Relaxed surfaces of Ir3Si5 (P21/c)

Miller indices refer to the conventional cell with roughly a = 6.4 Å, b = 14.2 Å, c = 11.6 Å, beta = 116.5°. A slab's termination, or an adsorbate's site, needn't be the most stable one. Unless it was free, the lattice is the bulk crystal's, which may come from another functional.

A (10-1) slab with O added as an adsorbate (48 Ir, 1 O and 80 Si atoms), relaxed in r2SCAN with the first 92 atoms held:
129
Lattice="10.4242 0 0 0 14.2235 0 0 0 26.7404" pbc="T T F"
Si 3.058 12.735 6.13
Si 8.675 10.598 6.175
Si 7.048 7.265 6.279
Si 4.17 9.509 6.27
Ir 6.471 9.452 6.502
Si 6.703 13.394 6.732
Si 10.111 0.648 6.808
Si 0.612 6.869 6.758
Ir 9.122 8.389 6.841
Si 4.198 2.099 6.939
Si 8.04 4.142 6.955
Ir 2.152 0.618 7.09
Ir 9.006 12.715 7.084
Ir 2.373 10.63 7.166
Ir 4.984 11.817 7.303
Si 0.943 12.563 7.344
Si 3.949 5.499 7.409
Ir 10.331 4.696 7.624
Ir 2.571 3.536 7.68
Ir 2.706 7.661 7.732
Ir 6.279 5.675 7.847
Si 4.355 14.005 7.845
Ir 6.174 1.246 7.88
Si 8.681 6.32 7.928
Si 5.17 7.918 7.902
Si 0.67 9.252 7.92
Si 7.147 11.183 8.064
Ir 8.921 2.322 8.182
Si 0.844 2.18 8.533
Si 8.234 0.131 8.59
Si 1.817 5.584 8.685
Si 6.619 3.444 8.781
Si 8.658 8.675 9.141
Si 3.772 10.689 9.099
Si 9.57 12.039 9.283
Si 2.181 14.043 9.283
Ir 1.498 11.869 9.674
Si 3.284 3.109 9.856
Si 1.867 7.921 9.933
Si 6.127 0.164 9.983
Si 9.832 4.894 9.95
Si 5.246 6.238 9.954
Ir 4.277 12.891 10.029
Ir 4.225 8.526 10.129
Ir 7.764 6.486 10.162
Ir 7.917 10.697 10.277
Si 9.483 1.607 10.437
Ir 0.127 9.451 10.381
Si 6.565 8.72 10.548
Ir 5.469 2.346 10.65
Ir 8.11 3.577 10.799
Ir 1.398 1.437 10.906
Ir 8.299 13.613 10.912
Ir 1.342 5.799 11.044
Si 9.908 7.286 11.041
Si 3.745 0.8 11.072
Si 0.353 13.354 11.138
Si 2.332 10.208 11.21
Si 6.213 12.009 11.194
Ir 4.103 4.76 11.442
Si 6.489 4.958 11.825
Si 3.423 6.954 11.78
Si 7.384 1.535 11.875
Si 1.846 3.598 11.955
Si 9.359 10.626 12.285
Si 4.716 9.266 12.416
Si 3.82 12.688 12.365
Si 7.782 7.269 12.46
Ir 7.102 9.463 12.798
Si 4.991 2.215 13.046
Si 8.873 4.016 13.03
Si 0.428 0.869 13.102
Si 1.297 6.938 13.2
Ir 9.862 8.425 13.197
Si 7.459 13.423 13.169
Ir 2.906 0.61 13.328
Ir 9.807 12.786 13.335
Ir 3.095 10.647 13.442
Ir 5.736 11.878 13.59
Si 4.64 5.503 13.692
Si 1.722 12.616 13.803
Ir 0.654 4.772 13.86
Ir 3.288 3.526 13.963
Ir 6.98 5.697 14.111
Ir 3.441 7.737 14.079
Ir 6.928 1.332 14.211
Si 9.338 6.302 14.308
Si 5.959 7.986 14.287
Si 1.373 9.33 14.29
Si 5.078 14.059 14.257
Si 7.92 11.114 14.385
Ir 9.707 2.355 14.566
Si 9.014 0.185 14.985
Si 1.625 2.199 14.959
Si 7.375 3.538 15.09
Si 2.55 5.56 15.09
Si 4.608 10.772 15.445
Si 9.402 8.69 15.545
Si 10.342 12.078 15.719
Si 2.946 14.102 15.651
Ir 2.263 11.914 16.066
Si 3.987 3.072 16.188
Si 0.123 5.032 16.316
Si 2.566 7.913 16.333
Si 6.839 0.191 16.401
Ir 4.938 8.557 16.396
Ir 5.004 12.968 16.358
Si 6.192 6.181 16.517
Ir 8.579 6.623 16.487
Ir 0.896 9.545 16.626
Ir 8.622 10.729 16.572
Ir 6.141 2.365 16.806
Si 7.267 8.72 16.811
Si 10.199 1.732 16.882
Ir 8.756 3.688 16.985
Ir 2.147 1.525 17.165
Ir 9.017 13.655 17.215
Si 3.198 10.1 17.274
Ir 2.134 5.831 17.396
Si 0.222 7.371 17.449
Si 6.984 12.138 17.355
Si 4.452 0.814 17.489
Si 1.046 13.61 17.451
Ir 4.779 4.685 17.867
Si 4.255 6.9 17.93
Si 2.542 3.617 18.121
Si 8.032 1.618 18.161
Si 6.894 3.797 18.521
O 7.633 2.575 19.519

A (10-1) slab with O added as an adsorbate (48 Ir, 1 O and 80 Si atoms), relaxed in r2SCAN with the first 92 atoms held:
129
Lattice="10.4242 0 0 0 14.2235 0 0 0 26.7404" pbc="T T F"
Si 3.058 12.735 6.13
Si 8.675 10.598 6.175
Si 7.048 7.265 6.279
Si 4.17 9.509 6.27
Ir 6.471 9.452 6.502
Si 6.703 13.394 6.732
Si 10.111 0.648 6.808
Si 0.612 6.869 6.758
Ir 9.122 8.389 6.841
Si 4.198 2.099 6.939
Si 8.04 4.142 6.955
Ir 2.152 0.618 7.09
Ir 9.006 12.715 7.084
Ir 2.373 10.63 7.166
Ir 4.984 11.817 7.303
Si 0.943 12.563 7.344
Si 3.949 5.499 7.409
Ir 10.331 4.696 7.624
Ir 2.571 3.536 7.68
Ir 2.706 7.661 7.732
Ir 6.279 5.675 7.847
Si 4.355 14.005 7.845
Ir 6.174 1.246 7.88
Si 8.681 6.32 7.928
Si 5.17 7.918 7.902
Si 0.67 9.252 7.92
Si 7.147 11.183 8.064
Ir 8.921 2.322 8.182
Si 0.844 2.18 8.533
Si 8.234 0.131 8.59
Si 1.817 5.584 8.685
Si 6.619 3.444 8.781
Si 8.658 8.675 9.141
Si 3.772 10.689 9.099
Si 9.57 12.039 9.283
Si 2.181 14.043 9.283
Ir 1.498 11.869 9.674
Si 3.284 3.109 9.856
Si 1.867 7.921 9.933
Si 6.127 0.164 9.983
Si 9.832 4.894 9.95
Si 5.246 6.238 9.954
Ir 4.277 12.891 10.029
Ir 4.225 8.526 10.129
Ir 7.764 6.486 10.162
Ir 7.917 10.697 10.277
Si 9.483 1.607 10.437
Ir 0.127 9.451 10.381
Si 6.565 8.72 10.548
Ir 5.469 2.346 10.65
Ir 8.11 3.577 10.799
Ir 1.398 1.437 10.906
Ir 8.299 13.613 10.912
Ir 1.342 5.799 11.044
Si 9.908 7.286 11.041
Si 3.745 0.8 11.072
Si 0.353 13.354 11.138
Si 2.332 10.208 11.21
Si 6.213 12.009 11.194
Ir 4.103 4.76 11.442
Si 6.489 4.958 11.825
Si 3.423 6.954 11.78
Si 7.384 1.535 11.875
Si 1.846 3.598 11.955
Si 9.359 10.626 12.285
Si 4.716 9.266 12.416
Si 3.82 12.688 12.365
Si 7.782 7.269 12.46
Ir 7.102 9.463 12.798
Si 4.991 2.215 13.046
Si 8.873 4.016 13.03
Si 0.428 0.869 13.102
Si 1.297 6.938 13.2
Ir 9.862 8.425 13.197
Si 7.459 13.423 13.169
Ir 2.906 0.61 13.328
Ir 9.807 12.786 13.335
Ir 3.095 10.647 13.442
Ir 5.736 11.878 13.59
Si 4.64 5.503 13.692
Si 1.722 12.616 13.803
Ir 0.654 4.772 13.86
Ir 3.288 3.526 13.963
Ir 6.98 5.697 14.111
Ir 3.441 7.737 14.079
Ir 6.928 1.332 14.211
Si 9.338 6.302 14.308
Si 5.959 7.986 14.287
Si 1.373 9.33 14.29
Si 5.078 14.059 14.257
Si 7.92 11.114 14.385
Ir 9.707 2.355 14.566
Si 9.014 0.18 14.939
Si 1.633 2.186 14.957
Si 7.417 3.527 15.128
Si 2.554 5.548 15.099
Si 4.606 10.785 15.458
Si 9.371 8.642 15.56
Si 10.353 12.011 15.692
Si 2.973 14.094 15.652
Ir 2.282 11.892 16.045
Si 4.039 3.024 16.187
Si 0.119 4.982 16.294
Si 6.026 6.335 16.337
Si 2.526 7.909 16.309
Si 6.86 0.225 16.439
Ir 4.927 8.55 16.392
Ir 5.02 12.987 16.355
Ir 8.503 6.552 16.525
Ir 0.87 9.525 16.622
Ir 8.618 10.681 16.564
Si 10.219 1.598 16.872
Ir 6.218 2.42 16.939
Si 7.257 8.728 16.877
Ir 8.841 3.6 17.041
Ir 9.062 13.585 17.095
Ir 2.175 1.504 17.158
Si 3.17 10.087 17.272
Si 6.998 12.12 17.293
Ir 2.072 5.841 17.397
Si 1.087 13.565 17.394
Si 4.506 0.833 17.539
Si 0.17 7.351 17.469
Ir 4.709 4.791 17.715
Si 6.994 4.684 17.885
Si 4.139 6.975 17.968
Si 2.484 3.633 18.06
Si 8.098 1.549 18.233
O 8.325 1.392 19.749

A (10-1) slab (48 Ir and 80 Si atoms), relaxed in r2SCAN with the first 92 atoms held:
128
Lattice="10.4242 0 0 0 14.2235 0 0 0 26.7404" pbc="T T F"
Si 3.058 12.735 6.13
Si 8.675 10.598 6.175
Si 7.048 7.265 6.279
Si 4.17 9.509 6.27
Ir 6.471 9.452 6.502
Si 6.703 13.394 6.732
Si 10.111 0.648 6.808
Si 0.612 6.869 6.758
Ir 9.122 8.389 6.841
Si 4.198 2.099 6.939
Si 8.04 4.142 6.955
Ir 2.152 0.618 7.09
Ir 9.006 12.715 7.084
Ir 2.373 10.63 7.166
Ir 4.984 11.817 7.303
Si 0.943 12.563 7.344
Si 3.949 5.499 7.409
Ir 10.331 4.696 7.624
Ir 2.571 3.536 7.68
Ir 2.706 7.661 7.732
Ir 6.279 5.675 7.847
Si 4.355 14.005 7.845
Ir 6.174 1.246 7.88
Si 8.681 6.32 7.928
Si 5.17 7.918 7.902
Si 0.67 9.252 7.92
Si 7.147 11.183 8.064
Ir 8.921 2.322 8.182
Si 0.844 2.18 8.533
Si 8.234 0.131 8.59
Si 1.817 5.584 8.685
Si 6.619 3.444 8.781
Si 8.658 8.675 9.141
Si 3.772 10.689 9.099
Si 9.57 12.039 9.283
Si 2.181 14.043 9.283
Ir 1.498 11.869 9.674
Si 3.284 3.109 9.856
Si 1.867 7.921 9.933
Si 6.127 0.164 9.983
Si 9.832 4.894 9.95
Si 5.246 6.238 9.954
Ir 4.277 12.891 10.029
Ir 4.225 8.526 10.129
Ir 7.764 6.486 10.162
Ir 7.917 10.697 10.277
Si 9.483 1.607 10.437
Ir 0.127 9.451 10.381
Si 6.565 8.72 10.548
Ir 5.469 2.346 10.65
Ir 8.11 3.577 10.799
Ir 1.398 1.437 10.906
Ir 8.299 13.613 10.912
Ir 1.342 5.799 11.044
Si 9.908 7.286 11.041
Si 3.745 0.8 11.072
Si 0.353 13.354 11.138
Si 2.332 10.208 11.21
Si 6.213 12.009 11.194
Ir 4.103 4.76 11.442
Si 6.489 4.958 11.825
Si 3.423 6.954 11.78
Si 7.384 1.535 11.875
Si 1.846 3.598 11.955
Si 9.359 10.626 12.285
Si 4.716 9.266 12.416
Si 3.82 12.688 12.365
Si 7.782 7.269 12.46
Ir 7.102 9.463 12.798
Si 4.991 2.215 13.046
Si 8.873 4.016 13.03
Si 0.428 0.869 13.102
Si 1.297 6.938 13.2
Ir 9.862 8.425 13.197
Si 7.459 13.423 13.169
Ir 2.906 0.61 13.328
Ir 9.807 12.786 13.335
Ir 3.095 10.647 13.442
Ir 5.736 11.878 13.59
Si 4.64 5.503 13.692
Si 1.722 12.616 13.803
Ir 0.654 4.772 13.86
Ir 3.288 3.526 13.963
Ir 6.98 5.697 14.111
Ir 3.441 7.737 14.079
Ir 6.928 1.332 14.211
Si 9.338 6.302 14.308
Si 5.959 7.986 14.287
Si 1.373 9.33 14.29
Si 5.078 14.059 14.257
Si 7.92 11.114 14.385
Ir 9.707 2.355 14.566
Si 9.024 0.181 14.958
Si 1.634 2.185 14.957
Si 7.432 3.534 15.141
Si 2.547 5.549 15.1
Si 4.587 10.779 15.46
Si 9.387 8.64 15.555
Si 10.361 12.044 15.708
Si 2.971 14.093 15.65
Ir 2.284 11.901 16.059
Si 4.057 3.041 16.176
Si 0.111 4.97 16.321
Si 6.034 6.305 16.337
Si 2.524 7.904 16.312
Si 6.85 0.22 16.397
Ir 4.927 8.548 16.393
Ir 5.031 12.978 16.361
Ir 8.498 6.562 16.509
Ir 0.874 9.527 16.617
Ir 8.634 10.688 16.56
Si 7.256 8.724 16.833
Si 10.262 1.663 16.898
Ir 6.221 2.407 16.938
Ir 8.83 3.596 17.074
Ir 2.2 1.508 17.157
Ir 9.053 13.606 17.151
Si 3.166 10.083 17.286
Si 7.007 12.125 17.301
Ir 2.082 5.836 17.4
Si 1.094 13.576 17.432
Si 4.502 0.831 17.508
Si 0.168 7.355 17.482
Ir 4.732 4.771 17.739
Si 7.035 4.718 17.974
Si 4.158 6.959 17.961
Si 8.147 1.49 18.11
Si 2.529 3.626 18.065

A (10-1) slab with S added as an adsorbate (48 Ir, 1 S and 80 Si atoms), relaxed in r2SCAN with the first 92 atoms held:
129
Lattice="10.4242 0 0 0 14.2235 0 0 0 26.7404" pbc="T T F"
Si 3.058 12.735 6.13
Si 8.675 10.598 6.175
Si 7.048 7.265 6.279
Si 4.17 9.509 6.27
Ir 6.471 9.452 6.502
Si 6.703 13.394 6.732
Si 10.111 0.648 6.808
Si 0.612 6.869 6.758
Ir 9.122 8.389 6.841
Si 4.198 2.099 6.939
Si 8.04 4.142 6.955
Ir 2.152 0.618 7.09
Ir 9.006 12.715 7.084
Ir 2.373 10.63 7.166
Ir 4.984 11.817 7.303
Si 0.943 12.563 7.344
Si 3.949 5.499 7.409
Ir 10.331 4.696 7.624
Ir 2.571 3.536 7.68
Ir 2.706 7.661 7.732
Ir 6.279 5.675 7.847
Si 4.355 14.005 7.845
Ir 6.174 1.246 7.88
Si 8.681 6.32 7.928
Si 5.17 7.918 7.902
Si 0.67 9.252 7.92
Si 7.147 11.183 8.064
Ir 8.921 2.322 8.182
Si 0.844 2.18 8.533
Si 8.234 0.131 8.59
Si 1.817 5.584 8.685
Si 6.619 3.444 8.781
Si 8.658 8.675 9.141
Si 3.772 10.689 9.099
Si 9.57 12.039 9.283
Si 2.181 14.043 9.283
Ir 1.498 11.869 9.674
Si 3.284 3.109 9.856
Si 1.867 7.921 9.933
Si 6.127 0.164 9.983
Si 9.832 4.894 9.95
Si 5.246 6.238 9.954
Ir 4.277 12.891 10.029
Ir 4.225 8.526 10.129
Ir 7.764 6.486 10.162
Ir 7.917 10.697 10.277
Si 9.483 1.607 10.437
Ir 0.127 9.451 10.381
Si 6.565 8.72 10.548
Ir 5.469 2.346 10.65
Ir 8.11 3.577 10.799
Ir 1.398 1.437 10.906
Ir 8.299 13.613 10.912
Ir 1.342 5.799 11.044
Si 9.908 7.286 11.041
Si 3.745 0.8 11.072
Si 0.353 13.354 11.138
Si 2.332 10.208 11.21
Si 6.213 12.009 11.194
Ir 4.103 4.76 11.442
Si 6.489 4.958 11.825
Si 3.423 6.954 11.78
Si 7.384 1.535 11.875
Si 1.846 3.598 11.955
Si 9.359 10.626 12.285
Si 4.716 9.266 12.416
Si 3.82 12.688 12.365
Si 7.782 7.269 12.46
Ir 7.102 9.463 12.798
Si 4.991 2.215 13.046
Si 8.873 4.016 13.03
Si 0.428 0.869 13.102
Si 1.297 6.938 13.2
Ir 9.862 8.425 13.197
Si 7.459 13.423 13.169
Ir 2.906 0.61 13.328
Ir 9.807 12.786 13.335
Ir 3.095 10.647 13.442
Ir 5.736 11.878 13.59
Si 4.64 5.503 13.692
Si 1.722 12.616 13.803
Ir 0.654 4.772 13.86
Ir 3.288 3.526 13.963
Ir 6.98 5.697 14.111
Ir 3.441 7.737 14.079
Ir 6.928 1.332 14.211
Si 9.338 6.302 14.308
Si 5.959 7.986 14.287
Si 1.373 9.33 14.29
Si 5.078 14.059 14.257
Si 7.92 11.114 14.385
Ir 9.707 2.355 14.566
Si 9.022 0.182 14.96
Si 1.636 2.183 14.96
Si 7.432 3.536 15.143
Si 2.549 5.537 15.101
Si 9.392 8.635 15.539
Si 4.559 10.787 15.469
Si 10.356 12.055 15.71
Si 2.971 14.093 15.656
Ir 2.279 11.903 16.078
Si 4.051 3.064 16.19
Si 0.106 4.959 16.313
Si 2.505 7.893 16.283
Si 6.85 0.233 16.406
Si 6.026 6.304 16.359
Ir 4.949 8.545 16.368
Ir 5.032 12.985 16.367
Ir 8.497 6.564 16.501
Ir 0.859 9.528 16.617
Ir 8.635 10.687 16.558
Si 7.302 8.708 16.803
Si 10.256 1.669 16.899
Ir 6.209 2.422 16.941
Ir 8.824 3.598 17.074
Ir 2.198 1.512 17.164
Ir 9.058 13.614 17.156
Si 3.107 10.067 17.326
Si 7.014 12.129 17.299
Ir 2.063 5.838 17.392
Si 1.091 13.584 17.449
Si 4.501 0.839 17.511
Si 0.163 7.354 17.488
Ir 4.738 4.818 17.754
Si 7.036 4.714 18.001
Si 4.068 7.001 18.03
Si 8.145 1.5 18.128
Si 2.497 3.639 18.061
S 4.422 9.097 18.814

A (10-1) slab with S added as an adsorbate (48 Ir, 1 S and 80 Si atoms), relaxed in r2SCAN with the first 92 atoms held:
129
Lattice="10.4242 0 0 0 14.2235 0 0 0 26.7404" pbc="T T F"
Si 3.058 12.735 6.13
Si 8.675 10.598 6.175
Si 7.048 7.265 6.279
Si 4.17 9.509 6.27
Ir 6.471 9.452 6.502
Si 6.703 13.394 6.732
Si 10.111 0.648 6.808
Si 0.612 6.869 6.758
Ir 9.122 8.389 6.841
Si 4.198 2.099 6.939
Si 8.04 4.142 6.955
Ir 2.152 0.618 7.09
Ir 9.006 12.715 7.084
Ir 2.373 10.63 7.166
Ir 4.984 11.817 7.303
Si 0.943 12.563 7.344
Si 3.949 5.499 7.409
Ir 10.331 4.696 7.624
Ir 2.571 3.536 7.68
Ir 2.706 7.661 7.732
Ir 6.279 5.675 7.847
Si 4.355 14.005 7.845
Ir 6.174 1.246 7.88
Si 8.681 6.32 7.928
Si 5.17 7.918 7.902
Si 0.67 9.252 7.92
Si 7.147 11.183 8.064
Ir 8.921 2.322 8.182
Si 0.844 2.18 8.533
Si 8.234 0.131 8.59
Si 1.817 5.584 8.685
Si 6.619 3.444 8.781
Si 8.658 8.675 9.141
Si 3.772 10.689 9.099
Si 9.57 12.039 9.283
Si 2.181 14.043 9.283
Ir 1.498 11.869 9.674
Si 3.284 3.109 9.856
Si 1.867 7.921 9.933
Si 6.127 0.164 9.983
Si 9.832 4.894 9.95
Si 5.246 6.238 9.954
Ir 4.277 12.891 10.029
Ir 4.225 8.526 10.129
Ir 7.764 6.486 10.162
Ir 7.917 10.697 10.277
Si 9.483 1.607 10.437
Ir 0.127 9.451 10.381
Si 6.565 8.72 10.548
Ir 5.469 2.346 10.65
Ir 8.11 3.577 10.799
Ir 1.398 1.437 10.906
Ir 8.299 13.613 10.912
Ir 1.342 5.799 11.044
Si 9.908 7.286 11.041
Si 3.745 0.8 11.072
Si 0.353 13.354 11.138
Si 2.332 10.208 11.21
Si 6.213 12.009 11.194
Ir 4.103 4.76 11.442
Si 6.489 4.958 11.825
Si 3.423 6.954 11.78
Si 7.384 1.535 11.875
Si 1.846 3.598 11.955
Si 9.359 10.626 12.285
Si 4.716 9.266 12.416
Si 3.82 12.688 12.365
Si 7.782 7.269 12.46
Ir 7.102 9.463 12.798
Si 4.991 2.215 13.046
Si 8.873 4.016 13.03
Si 0.428 0.869 13.102
Si 1.297 6.938 13.2
Ir 9.862 8.425 13.197
Si 7.459 13.423 13.169
Ir 2.906 0.61 13.328
Ir 9.807 12.786 13.335
Ir 3.095 10.647 13.442
Ir 5.736 11.878 13.59
Si 4.64 5.503 13.692
Si 1.722 12.616 13.803
Ir 0.654 4.772 13.86
Ir 3.288 3.526 13.963
Ir 6.98 5.697 14.111
Ir 3.441 7.737 14.079
Ir 6.928 1.332 14.211
Si 9.338 6.302 14.308
Si 5.959 7.986 14.287
Si 1.373 9.33 14.29
Si 5.078 14.059 14.257
Si 7.92 11.114 14.385
Ir 9.707 2.355 14.566
Si 9.028 0.177 14.96
Si 1.641 2.188 14.96
Si 7.416 3.537 15.142
Si 2.557 5.565 15.094
Si 4.545 10.776 15.516
Si 9.345 8.641 15.556
Si 10.384 12.034 15.733
Si 2.963 14.087 15.662
Ir 2.31 11.883 16.118
Si 4.047 3.109 16.212
Si 0.111 4.97 16.301
Si 5.984 6.366 16.331
Si 2.533 7.929 16.29
Ir 4.951 8.547 16.326
Si 6.839 0.242 16.395
Ir 5.027 12.998 16.363
Ir 8.489 6.548 16.521
Ir 0.845 9.565 16.579
Ir 8.627 10.702 16.563
Si 10.255 1.668 16.884
Si 7.209 8.751 16.854
Ir 6.207 2.447 16.965
Ir 8.818 3.616 17.08
Ir 2.193 1.527 17.171
Ir 9.066 13.627 17.163
Si 7.002 12.141 17.293
Ir 2.048 5.868 17.369
Si 0.17 7.371 17.42
Si 1.107 13.581 17.446
Si 4.494 0.852 17.509
Si 3.167 9.975 17.46
Ir 4.7 4.927 17.749
Si 7.004 4.818 17.914
Si 8.12 1.492 18.099
Si 2.482 3.682 18.054
Si 4.028 7.209 18.132
S 3.47 8.978 19.403

A (10-1) slab with S added as an adsorbate (48 Ir, 1 S and 80 Si atoms), relaxed in r2SCAN with the first 92 atoms held:
129
Lattice="10.4242 0 0 0 14.2235 0 0 0 26.7404" pbc="T T F"
Si 3.058 12.735 6.13
Si 8.675 10.598 6.175
Si 7.048 7.265 6.279
Si 4.17 9.509 6.27
Ir 6.471 9.452 6.502
Si 6.703 13.394 6.732
Si 10.111 0.648 6.808
Si 0.612 6.869 6.758
Ir 9.122 8.389 6.841
Si 4.198 2.099 6.939
Si 8.04 4.142 6.955
Ir 2.152 0.618 7.09
Ir 9.006 12.715 7.084
Ir 2.373 10.63 7.166
Ir 4.984 11.817 7.303
Si 0.943 12.563 7.344
Si 3.949 5.499 7.409
Ir 10.331 4.696 7.624
Ir 2.571 3.536 7.68
Ir 2.706 7.661 7.732
Ir 6.279 5.675 7.847
Si 4.355 14.005 7.845
Ir 6.174 1.246 7.88
Si 8.681 6.32 7.928
Si 5.17 7.918 7.902
Si 0.67 9.252 7.92
Si 7.147 11.183 8.064
Ir 8.921 2.322 8.182
Si 0.844 2.18 8.533
Si 8.234 0.131 8.59
Si 1.817 5.584 8.685
Si 6.619 3.444 8.781
Si 8.658 8.675 9.141
Si 3.772 10.689 9.099
Si 9.57 12.039 9.283
Si 2.181 14.043 9.283
Ir 1.498 11.869 9.674
Si 3.284 3.109 9.856
Si 1.867 7.921 9.933
Si 6.127 0.164 9.983
Si 9.832 4.894 9.95
Si 5.246 6.238 9.954
Ir 4.277 12.891 10.029
Ir 4.225 8.526 10.129
Ir 7.764 6.486 10.162
Ir 7.917 10.697 10.277
Si 9.483 1.607 10.437
Ir 0.127 9.451 10.381
Si 6.565 8.72 10.548
Ir 5.469 2.346 10.65
Ir 8.11 3.577 10.799
Ir 1.398 1.437 10.906
Ir 8.299 13.613 10.912
Ir 1.342 5.799 11.044
Si 9.908 7.286 11.041
Si 3.745 0.8 11.072
Si 0.353 13.354 11.138
Si 2.332 10.208 11.21
Si 6.213 12.009 11.194
Ir 4.103 4.76 11.442
Si 6.489 4.958 11.825
Si 3.423 6.954 11.78
Si 7.384 1.535 11.875
Si 1.846 3.598 11.955
Si 9.359 10.626 12.285
Si 4.716 9.266 12.416
Si 3.82 12.688 12.365
Si 7.782 7.269 12.46
Ir 7.102 9.463 12.798
Si 4.991 2.215 13.046
Si 8.873 4.016 13.03
Si 0.428 0.869 13.102
Si 1.297 6.938 13.2
Ir 9.862 8.425 13.197
Si 7.459 13.423 13.169
Ir 2.906 0.61 13.328
Ir 9.807 12.786 13.335
Ir 3.095 10.647 13.442
Ir 5.736 11.878 13.59
Si 4.64 5.503 13.692
Si 1.722 12.616 13.803
Ir 0.654 4.772 13.86
Ir 3.288 3.526 13.963
Ir 6.98 5.697 14.111
Ir 3.441 7.737 14.079
Ir 6.928 1.332 14.211
Si 9.338 6.302 14.308
Si 5.959 7.986 14.287
Si 1.373 9.33 14.29
Si 5.078 14.059 14.257
Si 7.92 11.114 14.385
Ir 9.707 2.355 14.566
Si 9.025 0.177 14.978
Si 1.633 2.19 14.951
Si 7.428 3.533 15.134
Si 2.548 5.549 15.098
Si 4.581 10.789 15.448
Si 9.379 8.679 15.546
Si 2.97 14.09 15.64
Si 10.352 12.008 15.673
Ir 2.27 11.906 16.072
Si 4.066 3.052 16.171
Si 0.111 4.979 16.319
Si 6.039 6.302 16.339
Si 2.52 7.907 16.31
Si 6.861 0.194 16.405
Ir 4.931 8.557 16.399
Ir 5.009 12.995 16.381
Ir 8.502 6.586 16.502
Ir 0.863 9.529 16.629
Ir 8.602 10.704 16.607
Si 7.253 8.721 16.843
Si 10.267 1.67 16.889
Ir 6.223 2.396 16.939
Ir 8.828 3.601 17.064
Ir 2.204 1.507 17.151
Ir 9.096 13.628 17.227
Si 3.159 10.077 17.274
Ir 2.086 5.834 17.397
Si 6.86 12.016 17.389
Si 1.119 13.586 17.426
Si 4.494 0.847 17.508
Si 0.167 7.354 17.479
Ir 4.739 4.771 17.747
Si 7.041 4.717 17.981
Si 4.156 6.958 17.955
Si 8.144 1.523 18.095
Si 2.543 3.625 18.063
S 8.464 11.862 18.831

A (10-1) slab (48 Ir and 80 Si atoms), relaxed in HSE06+D4 with the first 92 atoms held:
128
Lattice="10.4242 0 0 0 14.2235 0 0 0 26.7404" pbc="T T F"
Si 3.058 12.735 6.13
Si 8.675 10.598 6.175
Si 7.048 7.265 6.279
Si 4.17 9.509 6.27
Ir 6.471 9.452 6.502
Si 6.703 13.394 6.732
Si 10.111 0.648 6.808
Si 0.612 6.869 6.758
Ir 9.122 8.389 6.841
Si 4.198 2.099 6.939
Si 8.04 4.142 6.955
Ir 2.152 0.618 7.09
Ir 9.006 12.715 7.084
Ir 2.373 10.63 7.166
Ir 4.984 11.817 7.303
Si 0.943 12.563 7.344
Si 3.949 5.499 7.409
Ir 10.331 4.696 7.624
Ir 2.571 3.536 7.68
Ir 2.706 7.661 7.732
Ir 6.279 5.675 7.847
Si 4.355 14.005 7.845
Ir 6.174 1.246 7.88
Si 8.681 6.32 7.928
Si 5.17 7.918 7.902
Si 0.67 9.252 7.92
Si 7.147 11.183 8.064
Ir 8.921 2.322 8.182
Si 0.844 2.18 8.533
Si 8.234 0.131 8.59
Si 1.817 5.584 8.685
Si 6.619 3.444 8.781
Si 8.658 8.675 9.141
Si 3.772 10.689 9.099
Si 9.57 12.039 9.283
Si 2.181 14.043 9.283
Ir 1.498 11.869 9.674
Si 3.284 3.109 9.856
Si 1.867 7.921 9.933
Si 6.127 0.164 9.983
Si 9.832 4.894 9.95
Si 5.246 6.238 9.954
Ir 4.277 12.891 10.029
Ir 4.225 8.526 10.129
Ir 7.764 6.486 10.162
Ir 7.917 10.697 10.277
Si 9.483 1.607 10.437
Ir 0.127 9.451 10.381
Si 6.565 8.72 10.548
Ir 5.469 2.346 10.65
Ir 8.11 3.577 10.799
Ir 1.398 1.437 10.906
Ir 8.299 13.613 10.912
Ir 1.342 5.799 11.044
Si 9.908 7.286 11.041
Si 3.745 0.8 11.072
Si 0.353 13.354 11.138
Si 2.332 10.208 11.21
Si 6.213 12.009 11.194
Ir 4.103 4.76 11.442
Si 6.489 4.958 11.825
Si 3.423 6.954 11.78
Si 7.384 1.535 11.875
Si 1.846 3.598 11.955
Si 9.359 10.626 12.285
Si 4.716 9.266 12.416
Si 3.82 12.688 12.365
Si 7.782 7.269 12.46
Ir 7.102 9.463 12.798
Si 4.991 2.215 13.046
Si 8.873 4.016 13.03
Si 0.428 0.869 13.102
Si 1.297 6.938 13.2
Ir 9.862 8.425 13.197
Si 7.459 13.423 13.169
Ir 2.906 0.61 13.328
Ir 9.807 12.786 13.335
Ir 3.095 10.647 13.442
Ir 5.736 11.878 13.59
Si 4.64 5.503 13.692
Si 1.722 12.616 13.803
Ir 0.654 4.772 13.86
Ir 3.288 3.526 13.963
Ir 6.98 5.697 14.111
Ir 3.441 7.737 14.079
Ir 6.928 1.332 14.211
Si 9.338 6.302 14.308
Si 5.959 7.986 14.287
Si 1.373 9.33 14.29
Si 5.078 14.059 14.257
Si 7.92 11.114 14.385
Ir 9.707 2.355 14.566
Si 9.028 0.185 14.929
Si 1.628 2.195 14.929
Si 7.413 3.539 15.105
Si 2.559 5.533 15.079
Si 4.62 10.753 15.405
Si 9.373 8.639 15.518
Si 2.962 14.071 15.612
Si 10.358 12.023 15.659
Ir 2.279 11.878 16.022
Si 4.068 3.001 16.111
Si 6.836 0.186 16.341
Si 0.105 4.921 16.277
Si 6.008 6.288 16.279
Si 2.495 7.88 16.268
Ir 5.017 12.947 16.311
Ir 4.913 8.536 16.359
Ir 8.47 6.554 16.463
Ir 8.636 10.675 16.534
Ir 0.865 9.516 16.579
Si 7.239 8.715 16.765
Si 10.265 1.661 16.856
Ir 6.213 2.38 16.865
Ir 8.812 3.577 17.024
Ir 2.191 1.483 17.103
Ir 9.041 13.576 17.091
Si 3.169 10.064 17.183
Si 6.989 12.097 17.227
Si 4.497 0.811 17.439
Ir 2.068 5.82 17.351
Si 0.142 7.319 17.407
Si 1.077 13.569 17.358
Ir 4.714 4.755 17.635
Si 7.011 4.691 17.882
Si 4.135 6.931 17.887
Si 8.142 1.468 18.014
Si 2.491 3.607 17.96
